Relaxed structures: P4/mbm V3B2(100) on Pnma NiSi(001)

5 cells of V3B2(100) on 5 of NiSi(001), with [012] along [120]; the film is strained by +4.6% and −5.0% in the plane and +0.4% along its normal. The learned potential PET-MAD placed the film on the substrate, for up to three pairs of terminations. DFT then relaxed up to 6 Å on each side of the interface, with the rest of the substrate held and the rest of the film rigid, and the same atoms of each slab alone.

The interface (40 B, 50 Ni, 50 Si and 60 V atoms), relaxed in r2SCAN+rVV10:
200
Lattice="-6.657 5.109 0 -3.3285 -10.218 0 0 0 38.4" pbc="T T F"
Si -4.159 -9.282 7.155
Si -7.488 -4.173 7.155
Si -4.159 -4.173 7.155
Si -7.488 0.936 7.155
Si -4.159 0.936 7.155
Ni -5.825 -7.796 7.572
Ni -9.154 -2.687 7.572
Ni -5.825 -2.687 7.572
Ni -2.497 -2.687 7.572
Ni -5.825 2.421 7.572
Ni -9.153 -5.196 8.234
Ni -5.824 -5.196 8.234
Ni -2.496 -5.196 8.234
Ni -5.824 -0.087 8.234
Ni -2.496 -0.087 8.234
Si -7.489 -6.755 8.709
Si -4.161 -6.755 8.709
Si -7.489 -1.646 8.709
Si -4.161 -1.646 8.709
Si -0.832 -1.646 8.709
Si -9.153 -3.497 9.726
Si -5.825 -3.497 9.726
Si -2.496 -3.497 9.726
Si -5.825 1.612 9.726
Si -2.496 1.612 9.726
Ni -7.49 -5.085 10.281
Ni -4.161 -5.085 10.281
Ni -7.49 0.024 10.281
Ni -4.161 0.024 10.281
Ni -0.833 0.024 10.281
Ni -4.161 -7.619 10.942
Ni -7.489 -2.51 10.942
Ni -4.161 -2.51 10.942
Ni -0.832 -2.51 10.942
Ni -4.161 2.599 10.942
Si -5.824 -6.025 11.539
Si -2.496 -6.025 11.539
Si -5.824 -0.916 11.539
Si -2.496 -0.916 11.539
Si -5.824 4.193 11.539
Si -4.161 -9.304 12.453
Si -7.489 -4.195 12.453
Si -4.161 -4.195 12.453
Si -7.489 0.914 12.453
Si -4.161 0.914 12.453
Ni -5.825 -7.705 13.042
Ni -9.153 -2.595 13.042
Ni -5.825 -2.595 13.042
Ni -2.496 -2.595 13.042
Ni -5.825 2.513 13.042
Ni -9.153 -5.15 13.725
Ni -5.825 -5.15 13.725
Ni -2.496 -5.15 13.725
Ni -5.825 -0.041 13.725
Ni -2.496 -0.041 13.725
Si -7.489 -6.749 14.313
Si -4.161 -6.749 14.313
Si -7.489 -1.64 14.313
Si -4.161 -1.64 14.313
Si -0.832 -1.64 14.313
Si -9.058 -3.507 15.216
Si -2.614 -3.52 15.241
Si -5.817 -3.408 15.253
Si -5.812 1.632 15.264
Si -2.486 1.64 15.257
Ni -7.476 0.031 15.76
Ni -4.175 0.031 15.843
Ni -0.835 0.051 15.835
Ni -7.307 -5.124 15.939
Ni -4.385 -5.079 15.922
Ni -4.037 -7.658 16.395
Ni -0.968 -2.522 16.379
Ni -7.492 -2.484 16.491
Ni -4.12 -2.441 16.597
Ni -4.106 2.489 16.576
Si -5.833 3.913 16.701
Si -2.577 -5.989 17.01
Si -5.805 -0.776 17.215
Si -2.503 -0.792 17.163
Si -5.818 -6.202 17.437
Si -7.645 0.894 17.814
Si -3.577 -9.687 18.068
Ni -5.53 -8.396 18.097
Si -4.325 -4.319 18.16
Si -7.511 -3.808 18.264
Ni -6.01 2.288 18.34
Ni -2.779 -7.666 18.552
Ni -8.088 -5.905 18.635
Ni -5.679 -2.44 18.654
Si -4.171 1.033 18.916
Si -3.367 -2.131 19.012
Ni -2.446 -5.212 19.13
Ni -2.172 -0.236 19.432
Ni -6.342 0.053 19.517
Ni -6.024 -4.855 19.627
Si -6.414 -7.089 19.798
Ni -1.432 -3.173 19.774
Si -7.605 -1.795 19.806
Si -6.925 3.805 20.086
Si -4.429 -8.482 20.167
V -8.85 -4.41 20.617
V -3.936 -3.757 20.683
V -4.473 -0.744 20.728
V -5.192 2.343 20.731
V -3.179 -6.601 20.839
B -1.14 0.069 21.41
B -5.182 -7.108 21.521
B -5.886 -4.026 21.496
B -6.515 -1.053 21.459
B -7.197 2.144 21.547
V -2.451 -1.768 21.743
V -3.128 1.247 21.732
V -7.104 -5.864 21.848
V -1.758 -4.852 21.768
V -7.78 -2.749 22.024
V -5.08 -2.316 22.645
V -5.77 0.74 22.608
V -6.39 3.867 22.631
V -3.743 -8.419 22.664
V -4.425 -5.353 22.671
B -3.208 -3.529 22.926
B -3.877 -0.468 22.94
B -4.551 2.591 22.947
B -2.565 -6.553 23.011
B -8.542 -4.552 22.988
V -5.822 -7.238 23.623
V -6.471 -4.16 23.649
V -1.162 -3.107 23.621
V -7.14 -1.066 23.649
V -1.809 -0.068 23.589
B -5.728 2.366 24.244
B -3.742 -6.818 24.282
B -9.721 -4.782 24.263
B -4.379 -3.75 24.261
B -5.046 -0.702 24.25
V -7.838 -6.016 24.629
V -2.514 -4.977 24.63
V -3.166 -1.918 24.608
V -3.845 1.132 24.596
V -8.512 -2.943 24.663
V -4.515 -8.566 25.48
V -5.174 -5.498 25.481
V -5.836 -2.433 25.481
V -0.511 -1.409 25.476
V -6.503 0.635 25.474
B -6.388 -7.341 25.827
B -7.054 -4.271 25.836
B -1.726 -3.242 25.827
B -7.719 -1.199 25.839
B -2.392 -0.183 25.818
V -3.136 -6.705 26.471
V -9.127 -4.662 26.471
V -3.802 -3.64 26.471
V -4.467 -0.574 26.471
V -5.133 2.491 26.471
B -5.208 -7.101 27.104
B -5.873 -4.036 27.104
B -6.539 -0.97 27.104
B -1.213 0.052 27.104
B -7.205 2.095 27.104
V -7.104 -5.875 27.464
V -1.779 -4.853 27.464
V -7.77 -2.809 27.464
V -2.445 -1.788 27.464
V -3.11 1.278 27.464
V -3.752 -8.425 28.307
V -4.418 -5.359 28.307
V -5.084 -2.294 28.307
V -5.749 0.772 28.307
V -6.415 3.837 28.307
B -2.544 -6.59 28.72
B -8.536 -4.546 28.72
B -3.21 -3.524 28.72
B -3.876 -0.459 28.72
B -4.541 2.606 28.72
V -5.797 -7.215 29.266
V -6.462 -4.149 29.266
V -1.137 -3.128 29.266
V -7.128 -1.084 29.266
V -1.803 -0.062 29.266
B -3.758 -6.829 29.977
B -9.749 -4.785 29.977
B -4.423 -3.764 29.977
B -5.089 -0.698 29.977
B -5.755 2.367 29.977
V -7.863 -6.02 30.351
V -2.538 -4.998 30.351
V -8.529 -2.955 30.351
V -3.203 -1.933 30.351
V -3.869 1.133 30.351
V -4.583 -8.576 31.121
V -5.249 -5.511 31.121
V -5.915 -2.445 31.121
V -0.589 -1.423 31.121
V -6.58 0.62 31.121
B -6.296 -7.317 31.311
B -6.962 -4.251 31.311
B -1.636 -3.23 31.311
B -7.628 -1.186 31.311
B -2.302 -0.164 31.311

The strained slab of P4/mbm V3B2(100) alone (40 B and 60 V atoms), relaxed in r2SCAN+rVV10:
100
Lattice="-6.657 5.109 0 -3.3285 -10.218 0 0 0 24" pbc="T T F"
V -3.209 -6.793 6.754
V -9.195 -4.764 6.754
V -3.868 -3.747 6.753
V -4.538 -0.669 6.754
V -5.203 2.391 6.753
B -5.211 -7.118 7.445
B -5.877 -4.049 7.442
B -6.542 -0.986 7.444
B -1.217 0.037 7.443
B -7.209 2.081 7.444
V -7.066 -5.876 7.698
V -1.739 -4.854 7.698
V -7.734 -2.811 7.698
V -2.408 -1.789 7.698
V -3.073 1.276 7.699
V -3.742 -8.44 8.53
V -4.408 -5.375 8.529
V -5.074 -2.309 8.53
V -5.739 0.756 8.53
V -6.405 3.821 8.529
B -2.531 -6.604 8.871
B -8.522 -4.561 8.871
B -3.197 -3.539 8.871
B -3.862 -0.473 8.872
B -4.528 2.592 8.871
V -5.812 -7.235 9.555
V -6.478 -4.169 9.555
V -1.152 -3.147 9.555
V -7.143 -1.105 9.555
V -1.818 -0.082 9.555
B -3.712 -6.843 10.183
B -9.704 -4.799 10.183
B -4.378 -3.778 10.183
B -5.044 -0.712 10.183
B -5.709 2.353 10.183
V -7.824 -6.029 10.538
V -2.499 -5.007 10.538
V -8.49 -2.964 10.538
V -3.164 -1.942 10.538
V -3.83 1.124 10.538
V -4.494 -8.579 11.396
V -5.16 -5.513 11.396
V -5.826 -2.448 11.396
V -0.5 -1.426 11.396
V -6.492 0.618 11.396
B -6.382 -7.351 11.749
B -7.048 -4.286 11.749
B -1.722 -3.264 11.749
B -7.714 -1.221 11.749
B -2.388 -0.199 11.749
V -3.128 -6.722 12.39
V -9.12 -4.678 12.39
V -3.794 -3.657 12.39
V -4.46 -0.591 12.39
V -5.125 2.474 12.39
B -5.2 -7.118 13.023
B -5.866 -4.053 13.023
B -6.531 -0.987 13.023
B -1.206 0.035 13.023
B -7.197 2.078 13.023
V -7.097 -5.892 13.384
V -1.771 -4.87 13.384
V -7.762 -2.826 13.384
V -2.437 -1.805 13.384
V -3.103 1.261 13.384
V -3.745 -8.441 14.226
V -4.41 -5.376 14.226
V -5.076 -2.311 14.226
V -5.742 0.755 14.226
V -6.407 3.82 14.226
B -2.536 -6.607 14.64
B -8.528 -4.563 14.64
B -3.202 -3.541 14.64
B -3.868 -0.476 14.64
B -4.534 2.59 14.64
V -5.789 -7.232 15.186
V -6.455 -4.166 15.186
V -1.129 -3.145 15.186
V -7.12 -1.101 15.186
V -1.795 -0.079 15.186
B -3.75 -6.846 15.897
B -9.741 -4.802 15.897
B -4.416 -3.78 15.897
B -5.081 -0.715 15.897
B -5.747 2.35 15.897
V -7.855 -6.037 16.271
V -2.53 -5.015 16.271
V -8.521 -2.972 16.271
V -3.196 -1.95 16.271
V -3.861 1.115 16.271
V -4.575 -8.593 17.041
V -5.241 -5.527 17.041
V -5.907 -2.462 17.041
V -0.581 -1.44 17.041
V -6.572 0.603 17.041
B -6.288 -7.334 17.23
B -6.954 -4.268 17.23
B -1.628 -3.247 17.23
B -7.62 -1.203 17.23
B -2.294 -0.181 17.23

The interface (40 B, 50 Ni, 50 Si and 60 V atoms), relaxed in r2SCAN+rVV10:
200
Lattice="-6.657 5.109 0 -3.3285 -10.218 0 0 0 38.4" pbc="T T F"
Si -4.159 -9.282 7.123
Si -7.488 -4.173 7.123
Si -4.159 -4.173 7.123
Si -7.488 0.936 7.123
Si -4.159 0.936 7.123
Ni -5.825 -7.796 7.54
Ni -9.154 -2.687 7.54
Ni -5.825 -2.687 7.54
Ni -2.497 -2.687 7.54
Ni -5.825 2.421 7.54
Ni -9.153 -5.196 8.202
Ni -5.824 -5.196 8.202
Ni -2.496 -5.196 8.202
Ni -5.824 -0.087 8.202
Ni -2.496 -0.087 8.202
Si -7.489 -6.755 8.677
Si -4.161 -6.755 8.677
Si -7.489 -1.646 8.677
Si -4.161 -1.646 8.677
Si -0.832 -1.646 8.677
Si -9.153 -3.497 9.695
Si -5.825 -3.497 9.695
Si -2.496 -3.497 9.695
Si -5.825 1.612 9.695
Si -2.496 1.612 9.695
Ni -7.49 -5.085 10.25
Ni -4.161 -5.085 10.25
Ni -7.49 0.024 10.25
Ni -4.161 0.024 10.25
Ni -0.833 0.024 10.25
Ni -4.161 -7.619 10.91
Ni -7.489 -2.51 10.91
Ni -4.161 -2.51 10.91
Ni -0.832 -2.51 10.91
Ni -4.161 2.599 10.91
Si -5.824 -6.025 11.507
Si -2.496 -6.025 11.507
Si -5.824 -0.916 11.507
Si -2.496 -0.916 11.507
Si -5.824 4.193 11.507
Si -4.161 -9.304 12.422
Si -7.489 -4.195 12.422
Si -4.161 -4.195 12.422
Si -7.489 0.914 12.422
Si -4.161 0.914 12.422
Ni -5.825 -7.705 13.01
Ni -9.153 -2.595 13.01
Ni -5.825 -2.595 13.01
Ni -2.496 -2.595 13.01
Ni -5.825 2.513 13.01
Ni -9.153 -5.15 13.693
Ni -5.825 -5.15 13.693
Ni -2.496 -5.15 13.693
Ni -5.825 -0.041 13.693
Ni -2.496 -0.041 13.693
Si -7.489 -6.749 14.281
Si -4.161 -6.749 14.281
Si -7.489 -1.64 14.281
Si -4.161 -1.64 14.281
Si -0.832 -1.64 14.281
Si -9.143 -3.452 15.22
Si -5.795 -3.494 15.2
Si -5.858 1.642 15.169
Si -2.564 1.633 15.209
Si -2.401 -3.507 15.268
Ni -7.526 -5.067 15.784
Ni -4.112 -5.077 15.82
Ni -7.385 0.014 15.845
Ni -4.275 0.007 15.775
Ni -0.848 0.081 15.775
Ni -4.201 -7.597 16.392
Ni -7.419 -2.53 16.442
Ni -4.132 -2.581 16.481
Ni -4.289 2.616 16.461
Ni -7.38 2.674 16.484
Si -5.849 -6.076 16.968
Si -2.53 -1.024 16.989
Si -2.374 -5.835 17.191
Si -5.835 -1.058 17.237
Si -5.86 4.251 17.164
Si -4.39 -9.191 17.943
Si -4.242 0.889 17.879
Si -7.473 -4.305 17.984
Si -4.194 -4.186 18.088
Ni -9.102 -2.687 18.164
Ni -2.204 -3.154 18.3
Ni -6.114 -7.704 18.546
Ni -6.023 -2.801 18.823
Si -0.815 -1.565 19.001
Si -7.039 0.554 18.968
Ni -5.753 -5.344 19.119
Ni -2.651 -0.042 19.059
Ni -9.394 -4.859 19.327
Ni -5.401 2.249 19.347
Si -4.043 -6.919 19.362
Ni -5.08 -0.59 19.391
Ni -2.484 -5.264 19.616
Si -7.583 -6.108 20.197
Si -8.26 -2.908 20.229
Si -3.057 -1.988 20.152
B -4.377 -5.375 20.745
B -5.056 -2.305 20.663
B -5.729 0.767 20.746
B -6.285 3.753 20.732
B -3.646 -8.5 20.779
V -7.585 1.954 21.007
V -5.603 -7.281 21.102
V -6.228 -4.121 21.135
V -6.911 -1.08 21.07
V -1.484 -0.117 21.129
V -2.896 -6.685 21.895
V -8.846 -4.676 21.939
V -3.544 -3.677 21.893
V -4.19 -0.527 21.879
V -4.875 2.464 21.961
B -2.327 -1.808 22.23
B -6.986 -5.9 22.277
B -1.672 -4.876 22.252
B -7.655 -2.811 22.29
B -2.99 1.242 22.288
V -4.268 -8.575 22.898
V -4.937 -5.503 22.892
V -5.595 -2.398 22.868
V -6.264 0.623 22.868
V -6.919 3.672 22.879
B -8.181 -6.138 23.532
B -2.854 -5.109 23.505
B -8.854 -3.058 23.521
B -3.527 -2.037 23.481
B -4.189 1.015 23.528
V -6.3 -7.366 23.909
V -6.964 -4.286 23.901
V -1.642 -3.277 23.879
V -7.638 -1.22 23.892
V -2.301 -0.212 23.905
V -3.632 -6.845 24.731
V -9.621 -4.805 24.743
V -4.294 -3.775 24.729
V -4.958 -0.716 24.728
V -5.63 2.343 24.746
B -4.848 -8.686 25.099
B -5.514 -5.615 25.097
B -6.179 -2.549 25.089
B -0.853 -1.537 25.092
B -6.845 0.512 25.089
V -7.596 -6.014 25.735
V -2.269 -4.988 25.728
V -8.261 -2.946 25.731
V -2.935 -1.931 25.721
V -3.599 1.134 25.737
B -3.675 -8.451 26.371
B -4.34 -5.386 26.371
B -5.006 -2.32 26.371
B -5.672 0.745 26.371
B -6.337 3.81 26.371
V -5.562 -7.223 26.726
V -6.227 -4.158 26.726
V -6.893 -1.093 26.726
V -1.567 -0.071 26.726
V -7.559 1.973 26.726
V -2.899 -6.711 27.572
V -8.89 -4.667 27.572
V -3.564 -3.645 27.572
V -4.23 -0.58 27.572
V -4.896 2.486 27.572
B -7.015 -5.897 27.943
B -1.689 -4.875 27.943
B -7.68 -2.831 27.943
B -2.355 -1.809 27.943
B -3.021 1.256 27.943
V -4.263 -8.565 28.563
V -4.929 -5.499 28.563
V -5.595 -2.434 28.563
V -6.26 0.631 28.563
V -6.926 3.697 28.563
B -8.209 -6.138 29.248
B -2.884 -5.117 29.248
B -8.875 -3.073 29.248
B -3.549 -2.051 29.248
B -4.215 1.014 29.248
V -6.347 -7.369 29.608
V -7.012 -4.303 29.608
V -1.687 -3.281 29.608
V -7.678 -1.238 29.608
V -2.352 -0.216 29.608
V -3.675 -6.861 30.376
V -9.667 -4.817 30.376
V -4.341 -3.796 30.376
V -5.007 -0.73 30.376
V -5.673 2.335 30.376
B -4.86 -8.687 30.67
B -5.526 -5.622 30.67
B -6.192 -2.556 30.67
B -0.866 -1.534 30.67
B -6.857 0.509 30.67
V -7.499 -5.953 31.35
V -2.174 -4.931 31.35
V -8.165 -2.888 31.35
V -2.839 -1.866 31.35
V -3.505 1.199 31.35

The strained slab of P4/mbm V3B2(100) alone (40 B and 60 V atoms), relaxed in r2SCAN+rVV10:
100
Lattice="-6.657 5.109 0 -3.3285 -10.218 0 0 0 24" pbc="T T F"
B -3.747 -8.452 6.753
B -4.413 -5.387 6.753
B -5.079 -2.321 6.753
B -5.744 0.744 6.753
B -6.41 3.809 6.753
V -5.474 -7.203 6.99
V -6.14 -4.138 6.99
V -6.806 -1.073 6.99
V -1.48 -0.051 6.99
V -7.472 1.993 6.99
V -2.868 -6.697 7.726
V -8.859 -4.654 7.726
V -3.534 -3.632 7.726
V -4.199 -0.566 7.726
V -4.865 2.499 7.726
B -6.972 -5.883 8.108
B -1.646 -4.861 8.108
B -7.638 -2.818 8.108
B -2.312 -1.796 8.108
B -2.978 1.27 8.108
V -4.267 -8.562 8.807
V -4.933 -5.496 8.807
V -5.599 -2.431 8.807
V -6.265 0.634 8.807
V -6.93 3.7 8.807
B -8.178 -6.12 9.352
B -2.852 -5.098 9.352
B -8.844 -3.055 9.352
B -3.518 -2.033 9.352
B -4.184 1.033 9.352
V -6.314 -7.351 9.775
V -6.979 -4.286 9.775
V -1.654 -3.264 9.775
V -7.645 -1.221 9.775
V -2.319 -0.199 9.775
V -3.618 -6.835 10.608
V -9.609 -4.791 10.608
V -4.283 -3.769 10.608
V -4.949 -0.704 10.608
V -5.615 2.361 10.608
B -4.854 -8.675 10.983
B -5.52 -5.61 10.983
B -6.185 -2.545 10.983
B -0.86 -1.523 10.983
B -6.851 0.521 10.983
V -7.599 -6.007 11.608
V -2.274 -4.985 11.608
V -8.265 -2.942 11.608
V -2.939 -1.92 11.608
V -3.605 1.146 11.608
B -3.674 -8.442 12.251
B -4.34 -5.377 12.251
B -5.005 -2.311 12.251
B -5.671 0.754 12.251
B -6.337 3.82 12.251
V -5.561 -7.214 12.606
V -6.227 -4.149 12.606
V -6.893 -1.083 12.606
V -1.567 -0.062 12.606
V -7.558 1.982 12.606
V -2.898 -6.701 13.452
V -8.889 -4.658 13.452
V -3.564 -3.636 13.452
V -4.23 -0.571 13.452
V -4.895 2.495 13.452
B -7.014 -5.887 13.823
B -1.689 -4.866 13.823
B -7.68 -2.822 13.823
B -2.354 -1.8 13.823
B -3.02 1.265 13.823
V -4.263 -8.555 14.443
V -4.928 -5.49 14.443
V -5.594 -2.425 14.443
V -6.26 0.641 14.443
V -6.926 3.706 14.443
B -8.209 -6.129 15.128
B -2.883 -5.107 15.128
B -8.875 -3.064 15.128
B -3.549 -2.042 15.128
B -4.215 1.023 15.128
V -6.346 -7.359 15.488
V -7.012 -4.294 15.488
V -1.686 -3.272 15.488
V -7.678 -1.229 15.488
V -2.352 -0.207 15.488
V -3.675 -6.852 16.256
V -9.666 -4.808 16.256
V -4.341 -3.786 16.256
V -5.006 -0.721 16.256
V -5.672 2.344 16.256
B -4.86 -8.678 16.55
B -5.526 -5.612 16.55
B -6.191 -2.547 16.55
B -0.866 -1.525 16.55
B -6.857 0.518 16.55
V -7.499 -5.944 17.23
V -2.173 -4.922 17.23
V -8.165 -2.878 17.23
V -2.839 -1.857 17.23
V -3.505 1.209 17.23

The interface (40 B, 50 Ni, 50 Si and 60 V atoms), relaxed in r2SCAN+rVV10:
200
Lattice="-6.657 5.109 0 -3.3285 -10.218 0 0 0 38.4" pbc="T T F"
Si -4.159 -9.282 7.147
Si -7.488 -4.173 7.147
Si -4.159 -4.173 7.147
Si -7.488 0.936 7.147
Si -4.159 0.936 7.147
Ni -5.825 -7.796 7.564
Ni -9.154 -2.687 7.564
Ni -5.825 -2.687 7.564
Ni -2.497 -2.687 7.564
Ni -5.825 2.421 7.564
Ni -9.153 -5.196 8.226
Ni -5.824 -5.196 8.226
Ni -2.496 -5.196 8.226
Ni -5.824 -0.087 8.226
Ni -2.496 -0.087 8.226
Si -7.489 -6.755 8.701
Si -4.161 -6.755 8.701
Si -7.489 -1.646 8.701
Si -4.161 -1.646 8.701
Si -0.832 -1.646 8.701
Si -9.153 -3.497 9.719
Si -5.825 -3.497 9.719
Si -2.496 -3.497 9.719
Si -5.825 1.612 9.719
Si -2.496 1.612 9.719
Ni -7.49 -5.085 10.274
Ni -4.161 -5.085 10.274
Ni -7.49 0.024 10.274
Ni -4.161 0.024 10.274
Ni -0.833 0.024 10.274
Ni -4.161 -7.619 10.934
Ni -7.489 -2.51 10.934
Ni -4.161 -2.51 10.934
Ni -0.832 -2.51 10.934
Ni -4.161 2.599 10.934
Si -5.824 -6.025 11.531
Si -2.496 -6.025 11.531
Si -5.824 -0.916 11.531
Si -2.496 -0.916 11.531
Si -5.824 4.193 11.531
Si -4.161 -9.304 12.446
Si -7.489 -4.195 12.446
Si -4.161 -4.195 12.446
Si -7.489 0.914 12.446
Si -4.161 0.914 12.446
Ni -5.825 -7.705 13.034
Ni -9.153 -2.595 13.034
Ni -5.825 -2.595 13.034
Ni -2.496 -2.595 13.034
Ni -5.825 2.513 13.034
Ni -9.153 -5.15 13.717
Ni -5.825 -5.15 13.717
Ni -2.496 -5.15 13.717
Ni -5.825 -0.041 13.717
Ni -2.496 -0.041 13.717
Si -7.489 -6.749 14.305
Si -4.161 -6.749 14.305
Si -7.489 -1.64 14.305
Si -4.161 -1.64 14.305
Si -0.832 -1.64 14.305
Si -9.051 -3.458 15.2
Si -5.699 -3.519 15.211
Si -2.534 -3.452 15.209
Si -2.518 1.62 15.22
Si -5.914 1.618 15.258
Ni -4.217 0.037 15.765
Ni -0.827 0.032 15.849
Ni -7.411 -5.069 15.853
Ni -3.99 -5.111 15.872
Ni -7.632 0.012 15.914
Ni -4.14 -7.671 16.409
Ni -4.198 2.611 16.425
Ni -7.222 -2.524 16.532
Ni -0.965 -2.514 16.506
Ni -4.168 -2.519 16.584
Si -5.723 -6.144 16.99
Si -2.575 -0.887 17.114
Si -5.827 4.128 17.05
Si -2.447 -6.316 17.218
Si -5.865 -0.865 17.197
Ni -8.928 -3.882 17.485
Si -4.292 0.927 17.881
Si -4.344 -9.238 18.096
Si -6.85 -4.377 18.187
Si -3.996 -4.109 18.204
Si -7.868 1.026 18.233
Ni -5.933 2.377 18.315
Ni -5.942 -7.75 18.496
Ni -5.698 -2.499 18.892
Ni -2.765 -2.337 19.002
Ni -2.719 0.118 19.147
Si -8.093 -2.567 19.213
Ni -5.269 -5.541 19.273
Ni -6.012 0.137 19.256
Ni -2.588 -5.564 19.399
Si -0.576 -1.354 19.38
Si -3.912 -7.36 19.848
Ni -9.447 -4.411 19.947
Si -4.389 -1.081 20.345
Si -5.035 2.161 20.365
V -1.196 -3.573 20.932
V -5.967 -7.624 21.038
V -6.683 -4.492 20.96
V -7.141 -1.42 21.057
V -1.891 -0.514 21.177
B -8.442 -3.21 21.343
B -3.056 -2.379 21.34
B -3.725 0.744 21.285
B -7.737 -6.357 21.352
B -2.36 -5.38 21.403
V -4.5 -5.695 21.759
V -5.156 -2.789 21.884
V -5.81 0.378 21.934
V -6.494 3.471 21.893
V -3.877 -8.762 21.956
B -6.544 -6.115 22.567
B -7.225 -3.053 22.581
B -1.879 -2.128 22.608
B -7.862 -0.002 22.617
B -2.586 1.003 22.619
V -8.483 -4.897 22.924
V -2.464 -6.946 22.96
V -3.126 -3.921 22.95
V -3.805 -0.861 22.963
V -4.48 2.243 22.983
V -5.14 -7.461 23.796
V -5.807 -4.406 23.768
V -6.463 -1.347 23.81
V -1.141 -0.321 23.816
V -7.118 1.721 23.809
B -3.267 -8.697 24.144
B -3.936 -5.637 24.107
B -4.594 -2.589 24.124
B -5.253 0.483 24.145
B -5.924 3.563 24.134
V -7.176 -6.256 24.78
V -1.849 -5.241 24.794
V -7.84 -3.197 24.783
V -2.511 -2.193 24.793
V -3.182 0.883 24.797
B -4.439 -8.931 25.422
B -5.098 -5.866 25.407
B -5.765 -2.817 25.414
B -6.43 0.256 25.423
B -7.094 3.325 25.42
V -3.223 -7.095 25.776
V -9.213 -5.051 25.772
V -3.889 -4.039 25.773
V -4.551 -0.978 25.772
V -5.216 2.099 25.776
V -5.885 -7.613 26.639
V -6.55 -4.548 26.639
V -1.225 -3.526 26.639
V -7.216 -1.482 26.639
V -1.891 -0.461 26.639
B -7.761 -6.384 27.001
B -2.436 -5.362 27.001
B -8.427 -3.319 27.001
B -3.102 -2.297 27.001
B -3.767 0.769 27.001
V -3.85 -8.819 27.612
V -4.515 -5.753 27.612
V -5.181 -2.688 27.612
V -5.847 0.378 27.612
V -6.512 3.443 27.612
B -6.589 -6.151 28.302
B -7.254 -3.085 28.302
B -1.929 -2.063 28.302
B -7.92 -0.02 28.302
B -2.594 1.002 28.302
V -2.463 -6.958 28.631
V -8.454 -4.915 28.631
V -3.128 -3.893 28.631
V -3.794 -0.827 28.631
V -4.46 2.238 28.631
V -5.139 -7.475 29.457
V -5.804 -4.41 29.457
V -6.47 -1.344 29.457
V -1.144 -0.322 29.457
V -7.136 1.721 29.457
B -3.19 -8.692 29.792
B -3.856 -5.627 29.792
B -4.522 -2.562 29.792
B -5.187 0.504 29.792
B -5.853 3.569 29.792
V -7.145 -6.244 30.617
V -1.819 -5.222 30.617
V -7.81 -3.178 30.617
V -2.485 -2.157 30.617
V -3.151 0.909 30.617
B -4.376 -8.939 30.999
B -5.041 -5.873 30.999
B -5.707 -2.808 30.999
B -6.373 0.258 30.999
B -7.039 3.323 30.999
V -3.357 -7.12 31.322
V -9.348 -5.076 31.322
V -4.023 -4.054 31.322
V -4.688 -0.989 31.322
V -5.354 2.077 31.322

The strained slab of P4/mbm V3B2(100) alone (40 B and 60 V atoms), relaxed in r2SCAN+rVV10:
100
Lattice="-6.657 5.109 0 -3.3285 -10.218 0 0 0 24" pbc="T T F"
V -5.986 -7.627 6.886
V -6.652 -4.561 6.886
V -1.327 -3.539 6.886
V -7.318 -1.496 6.886
V -1.992 -0.474 6.886
B -7.662 -6.381 7.207
B -2.337 -5.359 7.207
B -8.328 -3.315 7.207
B -3.002 -2.293 7.207
B -3.668 0.772 7.207
V -3.803 -8.799 7.602
V -4.469 -5.734 7.602
V -5.135 -2.668 7.602
V -5.8 0.397 7.602
V -6.466 3.463 7.602
B -6.497 -6.14 8.431
B -7.162 -3.075 8.431
B -1.837 -2.053 8.431
B -7.828 -0.01 8.431
B -2.502 1.012 8.431
V -2.478 -6.969 8.742
V -8.469 -4.926 8.742
V -3.144 -3.904 8.742
V -3.809 -0.838 8.742
V -4.475 2.227 8.742
V -5.113 -7.471 9.584
V -5.778 -4.406 9.584
V -6.444 -1.341 9.584
V -1.119 -0.319 9.584
V -7.11 1.725 9.584
B -3.259 -8.708 9.908
B -3.924 -5.642 9.908
B -4.59 -2.577 9.908
B -5.256 0.489 9.908
B -5.921 3.554 9.908
V -7.167 -6.266 10.583
V -1.841 -5.244 10.583
V -7.833 -3.201 10.583
V -2.507 -2.179 10.583
V -3.173 0.886 10.583
B -4.424 -8.935 11.202
B -5.09 -5.87 11.202
B -5.756 -2.804 11.202
B -6.421 0.261 11.202
B -7.087 3.327 11.202
V -3.207 -7.1 11.564
V -9.198 -5.056 11.564
V -3.873 -4.035 11.564
V -4.538 -0.969 11.564
V -5.204 2.096 11.564
V -5.873 -7.612 12.429
V -6.539 -4.547 12.429
V -1.213 -3.525 12.429
V -7.204 -1.481 12.429
V -1.879 -0.459 12.429
B -7.75 -6.383 12.79
B -2.424 -5.361 12.79
B -8.415 -3.317 12.79
B -3.09 -2.295 12.79
B -3.755 0.77 12.79
V -3.838 -8.817 13.401
V -4.503 -5.752 13.401
V -5.169 -2.686 13.401
V -5.835 0.379 13.401
V -6.501 3.444 13.401
B -6.577 -6.149 14.092
B -7.243 -3.084 14.092
B -1.917 -2.062 14.092
B -7.908 -0.019 14.092
B -2.583 1.003 14.092
V -2.451 -6.957 14.421
V -8.442 -4.913 14.421
V -3.117 -3.892 14.421
V -3.782 -0.826 14.421
V -4.448 2.239 14.421
V -5.127 -7.474 15.247
V -5.793 -4.408 15.247
V -6.458 -1.343 15.247
V -1.133 -0.321 15.247
V -7.124 1.723 15.247
B -3.179 -8.691 15.582
B -3.844 -5.626 15.582
B -4.51 -2.56 15.582
B -5.176 0.505 15.582
B -5.841 3.57 15.582
V -7.133 -6.242 16.407
V -1.807 -5.221 16.407
V -7.799 -3.177 16.407
V -2.473 -2.155 16.407
V -3.139 0.91 16.407
B -4.364 -8.937 16.788
B -5.03 -5.872 16.788
B -5.695 -2.806 16.788
B -6.361 0.259 16.788
B -7.027 3.324 16.788
V -3.345 -7.118 17.111
V -9.336 -5.075 17.111
V -4.011 -4.053 17.111
V -4.677 -0.987 17.111
V -5.342 2.078 17.111
